Relaxed structures from a DFT study of Hf on W's site beside an adatom of H in free-standing monolayer 2H-WSe2

They can include metastable forms and reference structures, such as a clean host or a free molecule. Learned potentials proposed many of the starting structures, and made any amorphous part.

A slab (HHfSe72W35, charge +2, net moment 1 μB), relaxed in r2SCAN+rVV10:
109
Lattice="19.7951 0 0 -9.8975 17.143 0 0 0 19" pbc="T T F"
Se 3.307 1.904 7.723
Se 6.607 1.906 7.702
Se 9.899 1.904 7.686
Se 13.199 1.905 7.692
Se 16.519 1.892 7.719
Se 0.003 1.991 7.697
Se -1.653 4.809 7.671
Se 1.667 4.787 7.697
Se 4.958 4.761 7.7
Se 8.253 4.761 7.692
Se 11.551 4.76 7.693
Se 14.847 4.76 7.692
Se -3.3 7.628 7.693
Se 0.004 7.629 7.695
Se 3.306 7.627 7.689
Se 6.604 7.616 7.69
Se 9.901 7.615 7.692
Se 13.198 7.619 7.686
Se -4.943 10.473 7.693
Se -1.648 10.482 7.687
Se 1.648 10.478 7.687
Se 4.945 10.467 7.689
Se 8.253 10.469 7.7
Se 11.551 10.469 7.701
Se -6.589 13.316 7.714
Se -3.299 13.334 7.704
Se -0.004 13.33 7.688
Se 3.294 13.325 7.695
Se 6.586 13.306 7.698
Se 9.902 13.327 7.722
Se -8.161 16.141 7.691
Se 8.175 16.146 7.697
Se -4.929 16.191 7.714
Se -1.644 16.187 7.694
Se 1.642 16.187 7.694
Se 4.907 16.171 7.672
W 3.349 0.009 9.4
W 6.624 0.001 9.373
W 9.897 0.004 9.36
W 11.545 2.85 9.358
W 1.684 2.907 9.381
W 4.963 2.86 9.376
W 8.261 2.858 9.363
W 14.853 2.853 9.361
W -1.655 2.96 9.367
W -3.299 5.719 9.359
W -0.001 5.723 9.364
W 3.312 5.735 9.365
W 6.607 5.717 9.362
W 9.901 5.712 9.359
W 13.202 5.72 9.358
W -1.648 8.585 9.359
W 1.657 8.58 9.359
W 4.953 8.569 9.36
W 8.25 8.563 9.362
W 11.553 8.56 9.362
W 14.843 8.57 9.36
W -6.586 11.406 9.372
W -3.293 11.422 9.365
W 0 11.429 9.359
W 3.296 11.418 9.359
W 6.587 11.408 9.365
W 9.902 11.415 9.376
W 8.224 14.232 9.382
W 11.563 14.238 9.4
W -4.938 14.28 9.38
W -1.641 14.283 9.365
W 1.639 14.278 9.359
W 4.941 14.283 9.364
Hf -9.856 17.12 9.383
W 3.296 17.141 9.359
W 6.507 17.097 9.368
Se 6.62 1.911 11.038
Se 9.904 1.904 11.033
Se 13.196 1.906 11.026
Se 16.509 1.897 11.011
Se 1.667 4.807 11.042
Se 4.962 4.774 11.034
Se 8.257 4.763 11.029
Se 11.552 4.759 11.022
Se 14.845 4.762 11.026
Se -3.299 7.627 11.024
Se 0.004 7.634 11.025
Se 3.305 7.633 11.033
Se 6.603 7.617 11.031
Se 9.901 7.611 11.029
Se 13.2 7.614 11.033
Se -4.935 10.462 11.036
Se -1.644 10.478 11.033
Se 1.648 10.477 11.03
Se 4.94 10.465 11.033
Se 8.244 10.459 11.034
Se 11.553 10.454 11.038
Se -3.284 13.325 11.037
Se 0.001 13.327 11.034
Se 3.289 13.323 11.026
Se 6.569 13.296 11.042
Se -1.63 16.186 11.037
Se 1.643 16.187 11.024
Se 3.32 1.929 11.055
Se -0.003 2.033 11.063
Se -1.659 4.82 11.055
Se -6.567 13.283 11.055
Se 9.887 13.302 11.056
Se 8.136 16.13 11.063
Se -4.889 16.188 11.056
Se 4.895 16.17 11.055
Se -8.046 16.074 11.174
H -9.446 16.881 11.329

A slab (HHfSe72W35, charge +2, net moment 1 μB), relaxed in r2SCAN+rVV10:
109
Lattice="19.7951 0 0 -9.8975 17.143 0 0 0 19" pbc="T T F"
Se -8.143 16.129 7.149
Se 3.303 1.904 7.185
Se 6.606 1.907 7.177
Se 9.897 1.906 7.171
Se 13.188 1.906 7.188
Se 16.489 1.912 7.196
Se 0.002 2.02 7.152
Se -1.664 4.807 7.169
Se 1.664 4.807 7.166
Se 4.956 4.767 7.175
Se 8.249 4.761 7.176
Se 11.543 4.761 7.178
Se 14.836 4.767 7.18
Se -3.303 7.629 7.175
Se 0.001 7.634 7.176
Se 3.303 7.63 7.173
Se 6.599 7.616 7.171
Se 9.896 7.614 7.178
Se 13.195 7.616 7.171
Se -4.941 10.466 7.175
Se -1.645 10.477 7.17
Se 1.647 10.479 7.171
Se 4.944 10.465 7.18
Se 8.246 10.466 7.187
Se 11.547 10.463 7.181
Se -6.565 13.295 7.167
Se -3.287 13.325 7.179
Se 0.002 13.329 7.171
Se 3.291 13.328 7.19
Se 6.563 13.294 7.165
Se 9.904 13.323 7.197
Se -4.901 16.177 7.165
Se -1.637 16.187 7.173
Se 1.637 16.19 7.18
Se 4.897 16.178 7.167
Se 8.171 16.145 7.259
Hf 0.1 0.044 8.841
W 9.893 0.007 8.846
W 1.675 2.931 8.845
W 4.95 2.861 8.843
W 8.255 2.855 8.843
W 11.535 2.856 8.848
W -3.31 5.731 8.846
W 0 5.73 8.844
W 3.31 5.731 8.843
W 6.601 5.719 8.843
W 9.895 5.712 8.844
W 13.191 5.72 8.846
W -1.652 8.582 8.843
W 1.653 8.582 8.843
W 4.952 8.565 8.845
W 8.242 8.559 8.847
W 11.552 8.56 8.846
W 14.841 8.567 8.844
W -6.589 11.41 8.847
W -3.289 11.418 8.843
W 0 11.429 8.843
W 3.291 11.414 8.848
W -4.939 14.276 8.845
W -1.637 14.282 8.844
W 1.635 14.285 8.848
W -6.513 17.13 8.846
W -3.279 17.139 8.843
W 16.351 0.01 8.866
W -1.669 2.933 8.852
W 14.839 2.867 8.853
W 6.584 11.415 8.855
W 9.902 11.416 8.853
W -8.185 14.223 8.853
W 8.184 14.154 8.866
W 4.946 14.283 8.857
W 3.28 17.136 8.856
Se 8.169 16.142 10.421
Se 3.306 1.906 10.504
Se 6.605 1.908 10.509
Se 9.893 1.906 10.52
Se 13.181 1.912 10.517
Se 16.487 1.932 10.519
Se 0.007 2.026 10.542
Se -1.662 4.814 10.525
Se 1.665 4.81 10.521
Se 4.956 4.767 10.511
Se 8.248 4.761 10.511
Se 11.541 4.764 10.513
Se 14.835 4.776 10.516
Se -3.302 7.632 10.513
Se 0.001 7.635 10.51
Se 3.301 7.628 10.514
Se 6.597 7.613 10.518
Se 9.897 7.612 10.513
Se 13.196 7.617 10.518
Se -4.938 10.465 10.513
Se -1.645 10.477 10.516
Se 1.643 10.476 10.518
Se 4.936 10.457 10.518
Se 8.247 10.456 10.517
Se 11.554 10.457 10.516
Se -6.557 13.293 10.529
Se -3.285 13.325 10.509
Se -0.002 13.327 10.518
Se 3.282 13.322 10.511
Se 9.919 13.311 10.518
Se -8.136 16.13 10.547
Se -4.898 16.178 10.524
Se -1.64 16.186 10.515
Se 1.626 16.188 10.518
Se 6.548 13.279 10.554
Se 4.877 16.173 10.553
H 7.848 15.958 11.851

A slab (HHfSe72W35, charge +2, net moment 3 μB), relaxed in r2SCAN+rVV10:
109
Lattice="19.7951 0 0 -9.8975 17.143 0 0 0 19" pbc="T T F"
Se 3.305 1.902 7.698
Se 6.607 1.906 7.688
Se 9.901 1.904 7.674
Se 13.194 1.905 7.675
Se 16.503 1.9 7.696
Se 0.005 1.996 7.678
Se -1.658 4.81 7.667
Se 1.667 4.797 7.675
Se 4.959 4.762 7.683
Se 8.254 4.761 7.678
Se 11.55 4.76 7.674
Se 14.845 4.764 7.676
Se -3.302 7.631 7.675
Se 0.002 7.633 7.679
Se 3.304 7.628 7.676
Se 6.603 7.616 7.67
Se 9.902 7.615 7.679
Se 13.199 7.616 7.675
Se -4.945 10.471 7.683
Se -1.649 10.48 7.679
Se 1.645 10.478 7.671
Se 4.943 10.467 7.676
Se 8.253 10.467 7.683
Se 11.55 10.469 7.689
Se -6.579 13.307 7.693
Se -3.3 13.333 7.7
Se -0.003 13.33 7.678
Se 3.288 13.323 7.679
Se 6.576 13.3 7.675
Se 9.902 13.329 7.698
Se -8.144 16.131 7.706
Se 8.171 16.141 7.677
Se -4.915 16.186 7.691
Se -1.642 16.188 7.682
Se 1.638 16.186 7.674
Se 4.902 16.173 7.666
W 9.901 0.002 9.347
W -1.661 2.94 9.347
W 8.261 2.856 9.348
W 11.547 2.856 9.343
W 14.844 2.858 9.344
W -3.306 5.732 9.345
W 0.003 5.729 9.347
W 3.312 5.729 9.347
W 6.607 5.722 9.345
W 9.904 5.71 9.344
W 13.197 5.714 9.344
W -1.651 8.579 9.347
W 1.654 8.584 9.345
W 4.957 8.566 9.344
W 8.245 8.56 9.346
W 11.554 8.561 9.349
W 14.846 8.568 9.348
W 0.002 11.427 9.348
W 3.29 11.418 9.345
W 6.592 11.409 9.347
W 1.642 14.283 9.346
W 4.936 14.274 9.346
Hf -9.868 17.126 9.344
W 3.28 17.14 9.344
W 6.521 17.109 9.347
W 3.385 0.013 9.381
W 6.621 0 9.357
W 1.683 2.918 9.358
W 4.951 2.859 9.357
W -6.588 11.41 9.359
W -3.294 11.419 9.354
W 9.896 11.425 9.358
W 8.212 14.226 9.357
W 11.575 14.207 9.382
W -4.949 14.287 9.37
W -1.639 14.285 9.354
Se 3.313 1.93 11.035
Se 6.616 1.914 11.019
Se 9.906 1.906 11.017
Se 13.193 1.905 11.011
Se 16.499 1.902 10.996
Se 0.004 2.025 11.037
Se -1.66 4.813 11.025
Se 1.667 4.809 11.025
Se 4.962 4.774 11.015
Se 8.256 4.764 11.012
Se 11.55 4.76 11.013
Se 14.843 4.763 11.012
Se -3.301 7.628 11.017
Se 0.004 7.634 11.012
Se 3.305 7.631 11.014
Se 6.602 7.617 11.019
Se 9.899 7.611 11.013
Se 13.199 7.611 11.018
Se -4.938 10.459 11.024
Se -1.643 10.475 11.02
Se 1.648 10.477 11.019
Se 4.941 10.464 11.013
Se 8.244 10.458 11.016
Se 11.547 10.457 11.02
Se -3.285 13.325 11.021
Se 0.003 13.328 11.02
Se 3.288 13.322 11.012
Se 6.565 13.295 11.024
Se 9.881 13.309 11.036
Se 8.146 16.127 11.035
Se -1.629 16.189 11.022
Se 1.641 16.186 11.016
Se 4.899 16.174 11.025
Se -6.563 13.277 11.051
Se -4.88 16.188 11.051
Se -8.01 16.055 11.177
H -9.344 16.86 11.334

A slab (HHfSe72W35, charge +2, net moment 1 μB), relaxed in r2SCAN+rVV10:
109
Lattice="19.7951 0 0 -9.8975 17.143 0 0 0 19" pbc="T T F"
Se 3.303 1.896 7.727
Se 6.603 1.907 7.705
Se 9.903 1.904 7.688
Se 13.197 1.902 7.691
Se 16.505 1.9 7.711
Se 0.01 1.99 7.688
Se -1.654 4.796 7.683
Se 1.665 4.791 7.693
Se 4.96 4.762 7.7
Se 8.253 4.757 7.694
Se 11.549 4.761 7.692
Se 14.849 4.762 7.692
Se -3.302 7.629 7.692
Se 0.006 7.628 7.695
Se 3.305 7.623 7.692
Se 6.601 7.618 7.69
Se 9.904 7.616 7.694
Se 13.199 7.615 7.688
Se -4.941 10.473 7.696
Se -1.648 10.477 7.69
Se 1.645 10.479 7.687
Se 4.948 10.469 7.692
Se 8.253 10.466 7.7
Se 11.547 10.472 7.705
Se -6.584 13.312 7.711
Se -3.302 13.335 7.709
Se 0 13.331 7.69
Se 3.293 13.323 7.694
Se 6.582 13.306 7.695
Se 9.907 13.332 7.726
Se -8.157 16.139 7.701
Se 8.179 16.139 7.688
Se -4.921 16.187 7.709
Se -1.643 16.185 7.696
Se 1.64 16.187 7.692
Se 4.917 16.176 7.683
W 6.623 0 9.374
W 9.897 0.004 9.361
W -1.663 2.928 9.367
W 1.68 2.918 9.38
W 4.954 2.862 9.377
W 8.262 2.852 9.364
W 11.549 2.854 9.359
W 14.843 2.857 9.361
W -3.3 5.727 9.36
W 0.002 5.725 9.364
W 3.311 5.725 9.365
W 6.609 5.719 9.363
W 9.899 5.713 9.36
W 13.201 5.714 9.359
W -1.649 8.577 9.36
W 1.658 8.583 9.36
W 4.951 8.57 9.361
W 8.25 8.559 9.363
W 11.557 8.561 9.364
W 14.842 8.569 9.361
W -6.586 11.406 9.375
W -3.29 11.422 9.367
W -0.002 11.429 9.36
W 3.294 11.416 9.36
W 6.594 11.411 9.366
W 9.895 11.42 9.377
W 8.215 14.231 9.381
W 11.579 14.226 9.403
W -4.946 14.284 9.383
W -1.638 14.28 9.367
W 1.645 14.281 9.36
W 4.938 14.277 9.364
Hf -9.872 17.129 9.373
W -6.527 17.141 9.402
W 3.288 17.137 9.36
W 6.532 17.119 9.367
Se 6.616 1.913 11.037
Se 9.908 1.905 11.033
Se 13.194 1.903 11.028
Se 16.496 1.905 11.02
Se -1.659 4.806 11.044
Se 1.665 4.809 11.047
Se 4.964 4.775 11.035
Se 8.257 4.76 11.029
Se 11.55 4.76 11.025
Se 14.847 4.764 11.027
Se -3.301 7.628 11.028
Se 0.006 7.633 11.027
Se 3.304 7.628 11.031
Se 6.6 7.618 11.033
Se 9.904 7.611 11.03
Se 13.201 7.609 11.034
Se -4.933 10.461 11.038
Se -1.643 10.473 11.034
Se 1.646 10.478 11.032
Se 4.943 10.466 11.032
Se 8.243 10.456 11.036
Se 11.549 10.457 11.037
Se -3.285 13.325 11.037
Se 0.006 13.328 11.034
Se 3.289 13.321 11.028
Se 6.566 13.297 11.045
Se -1.629 16.184 11.037
Se 1.642 16.187 11.028
Se 4.906 16.176 11.043
Se 3.315 1.922 11.052
Se 0.005 2.029 11.065
Se -6.561 13.278 11.065
Se 9.89 13.308 11.055
Se 8.144 16.125 11.065
Se -4.88 16.185 11.066
Se -8.041 16.072 11.171
H -9.432 16.89 11.317

A slab (HHfSe72W35, net moment 1 μB), relaxed in r2SCAN+rVV10:
109
Lattice="19.7951 0 0 -9.8975 17.143 0 0 0 19" pbc="T T F"
Se 3.307 1.906 7.722
Se 6.604 1.905 7.703
Se 9.898 1.904 7.692
Se 13.197 1.904 7.693
Se 16.512 1.895 7.722
Se 0.002 1.989 7.689
Se -1.654 4.804 7.679
Se 1.664 4.783 7.703
Se 4.954 4.762 7.703
Se 8.251 4.762 7.694
Se 11.55 4.76 7.694
Se 14.847 4.761 7.693
Se -3.301 7.628 7.694
Se 0.003 7.628 7.696
Se 3.303 7.627 7.691
Se 6.601 7.617 7.695
Se 9.899 7.616 7.694
Se 13.197 7.619 7.693
Se -4.945 10.474 7.696
Se -1.651 10.481 7.693
Se 1.647 10.477 7.692
Se 4.943 10.468 7.691
Se 8.251 10.471 7.703
Se 11.55 10.47 7.703
Se -6.595 13.32 7.719
Se -3.302 13.335 7.705
Se -0.005 13.331 7.692
Se 3.292 13.326 7.696
Se 6.587 13.31 7.703
Se 9.9 13.325 7.721
Se -8.166 16.143 7.687
Se 8.176 16.146 7.689
Se -4.935 16.194 7.718
Se -1.646 16.188 7.696
Se 1.641 16.187 7.694
Se 4.909 16.173 7.679
W 3.336 0.013 9.397
W 6.622 0.001 9.372
W 9.897 0 9.36
W -1.652 2.946 9.366
W 1.684 2.895 9.38
W 4.962 2.859 9.375
W 8.256 2.86 9.363
W 11.547 2.853 9.358
W 14.845 2.858 9.36
W -3.301 5.724 9.359
W -0.003 5.728 9.364
W 3.308 5.737 9.365
W 6.606 5.716 9.362
W 9.9 5.712 9.359
W 13.2 5.716 9.358
W -4.95 8.572 9.361
W -1.649 8.582 9.36
W 1.654 8.578 9.36
W 4.949 8.571 9.36
W 8.25 8.564 9.362
W 11.548 8.563 9.363
W -3.296 11.425 9.365
W -0.001 11.429 9.36
W 3.296 11.421 9.359
W 6.583 11.409 9.365
W 9.902 11.416 9.375
W 13.207 11.407 9.372
W 8.233 14.237 9.379
W 11.553 14.247 9.397
W -4.94 14.281 9.379
W -1.645 14.284 9.365
W 1.641 14.279 9.359
W 4.935 14.281 9.363
Hf -9.866 17.125 9.373
W 3.289 17.139 9.359
W 6.52 17.1 9.366
Se 6.617 1.91 11.036
Se 9.902 1.905 11.027
Se 13.195 1.905 11.024
Se 16.504 1.9 11.007
Se -1.659 4.813 11.047
Se 1.664 4.8 11.035
Se 4.958 4.774 11.03
Se 8.255 4.764 11.027
Se 11.55 4.76 11.021
Se 14.845 4.763 11.024
Se -3.3 7.628 11.024
Se 0.002 7.633 11.025
Se 3.303 7.633 11.032
Se 6.601 7.618 11.027
Se 9.899 7.612 11.027
Se 13.199 7.614 11.027
Se -4.937 10.464 11.035
Se -1.646 10.478 11.03
Se 1.647 10.478 11.026
Se 4.939 10.466 11.032
Se 8.242 10.462 11.03
Se 11.552 10.457 11.036
Se -6.575 13.289 11.048
Se -3.288 13.327 11.036
Se 0 13.329 11.029
Se 3.288 13.324 11.025
Se 6.572 13.302 11.034
Se -4.898 16.192 11.048
Se -1.633 16.187 11.034
Se 1.642 16.186 11.024
Se 4.899 16.173 11.046
Se 3.32 1.93 11.052
Se -0.002 2.027 11.064
Se 9.886 13.303 11.053
Se 8.141 16.132 11.064
Se -8.056 16.079 11.171
H -9.448 16.889 11.321

A slab (HHfSe72W35, net moment 1 μB), relaxed in r2SCAN+rVV10:
109
Lattice="19.7951 0 0 -9.8975 17.143 0 0 0 19" pbc="T T F"
Se -8.158 16.134 7.15
Se 3.311 1.907 7.204
Se 6.606 1.904 7.203
Se 9.896 1.904 7.203
Se 13.192 1.904 7.214
Se 16.496 1.91 7.228
Se -0.004 2.004 7.176
Se -1.661 4.807 7.193
Se 1.661 4.788 7.204
Se 4.952 4.765 7.203
Se 8.249 4.761 7.202
Se 11.545 4.76 7.207
Se 14.839 4.765 7.206
Se -3.302 7.629 7.205
Se 0.001 7.631 7.201
Se 3.301 7.629 7.196
Se 6.599 7.616 7.204
Se 9.896 7.615 7.204
Se 13.195 7.618 7.204
Se -4.943 10.471 7.202
Se -1.647 10.479 7.2
Se 1.647 10.477 7.201
Se 4.941 10.466 7.201
Se 8.246 10.469 7.214
Se 11.549 10.465 7.21
Se -6.582 13.31 7.213
Se -3.291 13.327 7.202
Se -0.001 13.33 7.201
Se 3.292 13.327 7.212
Se 6.577 13.303 7.201
Se 9.906 13.314 7.217
Se -4.922 16.186 7.208
Se -1.641 16.185 7.2
Se 1.638 16.188 7.208
Se 4.899 16.175 7.188
Se 8.181 16.156 7.262
Hf 0.123 0.023 8.869
W 3.338 0.006 8.873
W 9.892 0 8.871
W -1.655 2.939 8.875
W 1.681 2.89 8.87
W 4.957 2.858 8.868
W 8.25 2.859 8.869
W 11.539 2.854 8.873
W 14.84 2.867 8.878
W -3.307 5.728 8.872
W -0.005 5.733 8.869
W 3.308 5.738 8.867
W 6.601 5.712 8.868
W 9.895 5.713 8.87
W 13.194 5.717 8.872
W -4.95 8.573 8.871
W -1.648 8.581 8.868
W 1.652 8.576 8.867
W 4.945 8.568 8.869
W 8.247 8.562 8.872
W 11.546 8.561 8.872
W -6.586 11.408 8.875
W -3.293 11.424 8.87
W 0 11.429 8.868
W 3.295 11.417 8.871
W 6.578 11.409 8.877
W 9.903 11.415 8.88
W 8.22 14.177 8.887
W 11.566 14.248 8.883
W -4.931 14.275 8.872
W -1.644 14.282 8.869
W 1.639 14.281 8.872
W 4.94 14.283 8.877
W -3.276 17.139 8.869
W 3.283 17.134 8.879
W 6.465 17.135 8.881
Se 8.186 16.147 10.441
Se 3.314 1.911 10.535
Se 6.605 1.905 10.534
Se 9.892 1.905 10.538
Se 13.186 1.909 10.54
Se 16.496 1.923 10.53
Se 1.663 4.791 10.532
Se 4.951 4.766 10.532
Se 8.247 4.761 10.535
Se 11.543 4.762 10.535
Se 14.839 4.773 10.541
Se -3.3 7.631 10.535
Se 0.002 7.632 10.535
Se 3.299 7.627 10.539
Se 6.596 7.613 10.535
Se 9.896 7.612 10.538
Se 13.197 7.618 10.538
Se -4.939 10.469 10.541
Se -1.646 10.478 10.537
Se 1.645 10.474 10.536
Se 4.935 10.459 10.542
Se 8.244 10.46 10.538
Se 11.555 10.459 10.541
Se -6.574 13.307 10.54
Se -3.289 13.326 10.538
Se -0.004 13.328 10.539
Se 3.285 13.321 10.535
Se -4.917 16.188 10.534
Se -1.643 16.185 10.539
Se 1.629 16.185 10.54
Se 0.001 2.013 10.567
Se -1.658 4.813 10.551
Se 6.563 13.288 10.558
Se 9.917 13.303 10.552
Se -8.147 16.138 10.601
Se 4.885 16.17 10.572
H 7.787 15.937 11.85

A slab (HHfSe72W35, net moment 1 μB), relaxed in r2SCAN+rVV10:
109
Lattice="19.7951 0 0 -9.8975 17.143 0 0 0 19" pbc="T T F"
Se 6.601 1.905 7.747
Se 1.658 4.812 7.734
Se 4.951 4.762 7.748
Se -3.301 7.627 7.748
Se 6.6 7.618 7.749
Se 9.897 7.615 7.75
Se -4.942 10.468 7.744
Se -1.645 10.477 7.747
Se 1.652 10.479 7.749
Se -3.289 13.324 7.747
Se -8.174 16.148 7.746
Se -4.903 16.171 7.731
Se -1.638 16.187 7.749
Se 3.284 1.897 7.78
Se 9.901 1.905 7.752
Se 13.198 1.902 7.77
Se 16.495 1.891 7.812
Se -0.002 1.998 7.751
Se -1.659 4.79 7.76
Se 8.248 4.76 7.75
Se 11.547 4.758 7.754
Se 14.846 4.759 7.766
Se 0 7.632 7.751
Se 3.305 7.631 7.75
Se 13.197 7.615 7.751
Se 4.949 10.475 7.757
Se 8.243 10.47 7.762
Se 11.548 10.469 7.754
Se -6.586 13.311 7.757
Se 0.006 13.33 7.75
Se 3.3 13.329 7.767
Se 6.59 13.32 7.784
Se 9.888 13.324 7.776
Se 8.166 16.143 7.763
Se 1.648 16.187 7.76
Se 4.935 16.188 7.808
W 9.896 0 9.419
W 13.164 0.002 9.444
W -1.665 2.912 9.443
W 4.955 2.858 9.415
W 8.249 2.853 9.415
W 11.543 2.858 9.426
W 14.833 2.863 9.444
W 1.656 2.959 9.426
W -3.303 5.74 9.425
W 0.008 5.735 9.421
W 3.305 5.728 9.416
W 6.597 5.715 9.414
W 9.897 5.712 9.416
W 13.192 5.716 9.42
W -4.946 8.572 9.415
W -1.652 8.579 9.415
W 1.651 8.581 9.416
W 4.953 8.571 9.419
W 8.248 8.562 9.419
W 11.547 8.564 9.416
W -6.581 11.409 9.417
W -3.294 11.421 9.413
W 0.003 11.427 9.416
W 3.295 11.419 9.425
W 6.588 11.411 9.437
W 9.898 11.411 9.427
W 11.563 14.241 9.431
W -4.929 14.28 9.416
W -1.642 14.279 9.414
W 1.643 14.28 9.426
W -6.514 17.093 9.42
W -3.286 17.14 9.413
Hf 9.871 17.136 9.44
W 8.237 14.235 9.462
W 4.935 14.264 9.451
W 6.568 17.129 9.493
Se 3.294 1.899 11.059
Se 6.601 1.904 11.08
Se 9.89 1.905 11.086
Se 13.177 1.914 11.107
Se 0.017 2.014 11.125
Se 16.493 1.971 11.111
Se -1.653 4.813 11.098
Se 1.664 4.82 11.106
Se 4.953 4.762 11.08
Se 8.247 4.76 11.078
Se 11.541 4.766 11.086
Se 14.838 4.784 11.092
Se -3.3 7.637 11.088
Se 0 7.638 11.082
Se 3.303 7.629 11.082
Se 6.599 7.613 11.085
Se 9.899 7.612 11.083
Se 13.196 7.62 11.082
Se -4.938 10.468 11.085
Se -1.647 10.478 11.082
Se 1.644 10.473 11.087
Se 4.939 10.46 11.095
Se 8.249 10.455 11.092
Se 11.557 10.46 11.084
Se -6.572 13.305 11.085
Se -3.288 13.322 11.08
Se -0.005 13.325 11.087
Se 3.276 13.309 11.101
Se 6.58 13.292 11.12
Se 9.919 13.29 11.105
Se -8.145 16.146 11.115
Se 4.838 16.146 11.128
Se -4.895 16.17 11.1
Se -1.644 16.185 11.08
Se 1.617 16.182 11.098
Se 8.337 16.068 11.249
H 6.817 16.784 11.269

A slab (HHfSe72W35, charge +1), relaxed in r2SCAN+rVV10:
109
Lattice="19.7951 0 0 -9.8975 17.143 0 0 0 19" pbc="T T F"
Se 3.309 1.907 7.72
Se 6.607 1.903 7.701
Se 9.895 1.902 7.69
Se 13.198 1.905 7.693
Se 16.521 1.887 7.726
Se -0.002 1.988 7.698
Se -1.655 4.811 7.67
Se 1.666 4.781 7.705
Se 4.953 4.759 7.702
Se 8.251 4.761 7.692
Se 11.55 4.758 7.693
Se 14.845 4.758 7.692
Se -3.301 7.626 7.694
Se 0.002 7.628 7.695
Se 3.304 7.628 7.688
Se 6.602 7.614 7.693
Se 9.897 7.613 7.692
Se 13.196 7.619 7.689
Se -4.946 10.472 7.693
Se -1.651 10.483 7.689
Se 1.648 10.475 7.69
Se 4.941 10.465 7.688
Se 8.251 10.47 7.702
Se 11.551 10.466 7.7
Se -6.596 13.318 7.718
Se -3.3 13.332 7.701
Se -0.008 13.329 7.689
Se 3.291 13.325 7.696
Se 6.587 13.305 7.703
Se 9.898 13.321 7.72
Se -8.169 16.143 7.686
Se 8.172 16.147 7.698
Se -4.938 16.193 7.72
Se -1.647 16.187 7.694
Se 1.64 16.185 7.695
Se 4.901 16.167 7.671
W 3.329 0.018 9.398
W 6.623 0 9.372
W 9.895 0 9.36
W 11.544 2.849 9.357
W 1.686 2.89 9.382
W 4.966 2.856 9.376
W 8.255 2.86 9.362
W 14.852 2.853 9.36
W -1.65 2.966 9.367
W -3.302 5.717 9.358
W -0.006 5.725 9.363
W 3.31 5.74 9.365
W 6.605 5.713 9.361
W 9.901 5.71 9.358
W 13.2 5.718 9.357
W -1.649 8.586 9.358
W 1.654 8.575 9.359
W 4.95 8.569 9.36
W 8.25 8.563 9.361
W 11.546 8.56 9.362
W 14.844 8.57 9.359
W -3.298 11.423 9.364
W -0.001 11.427 9.359
W 3.296 11.419 9.359
W 6.579 11.403 9.365
W 9.906 11.412 9.375
W 13.206 11.404 9.371
W 8.233 14.232 9.381
W 11.547 14.247 9.397
W -4.936 14.275 9.377
W -1.646 14.284 9.364
W 1.636 14.275 9.359
W 4.936 14.283 9.364
Hf -9.857 17.117 9.383
W 3.294 17.14 9.359
W 6.501 17.085 9.368
Se 6.62 1.908 11.038
Se 9.9 1.903 11.029
Se 13.195 1.906 11.024
Se 16.511 1.893 11.005
Se 1.666 4.801 11.035
Se 4.958 4.772 11.031
Se 8.255 4.764 11.029
Se 11.551 4.757 11.021
Se 14.843 4.76 11.024
Se -3.3 7.626 11.021
Se 0 7.633 11.025
Se 3.303 7.634 11.034
Se 6.602 7.615 11.028
Se 9.897 7.609 11.028
Se 13.198 7.615 11.028
Se -4.939 10.462 11.034
Se -1.647 10.479 11.031
Se 1.647 10.475 11.026
Se 4.936 10.462 11.034
Se 8.242 10.46 11.03
Se 11.553 10.452 11.037
Se -6.575 13.287 11.046
Se -3.286 13.323 11.037
Se -0.003 13.326 11.031
Se 3.286 13.323 11.025
Se 6.57 13.295 11.036
Se -4.9 16.19 11.046
Se -1.634 16.185 11.035
Se 1.641 16.185 11.022
Se 3.323 1.932 11.056
Se -0.008 2.03 11.063
Se -1.661 4.822 11.055
Se 9.884 13.297 11.055
Se 8.133 16.129 11.064
Se 4.889 16.166 11.055
Se -8.057 16.077 11.172
H -9.46 16.881 11.33
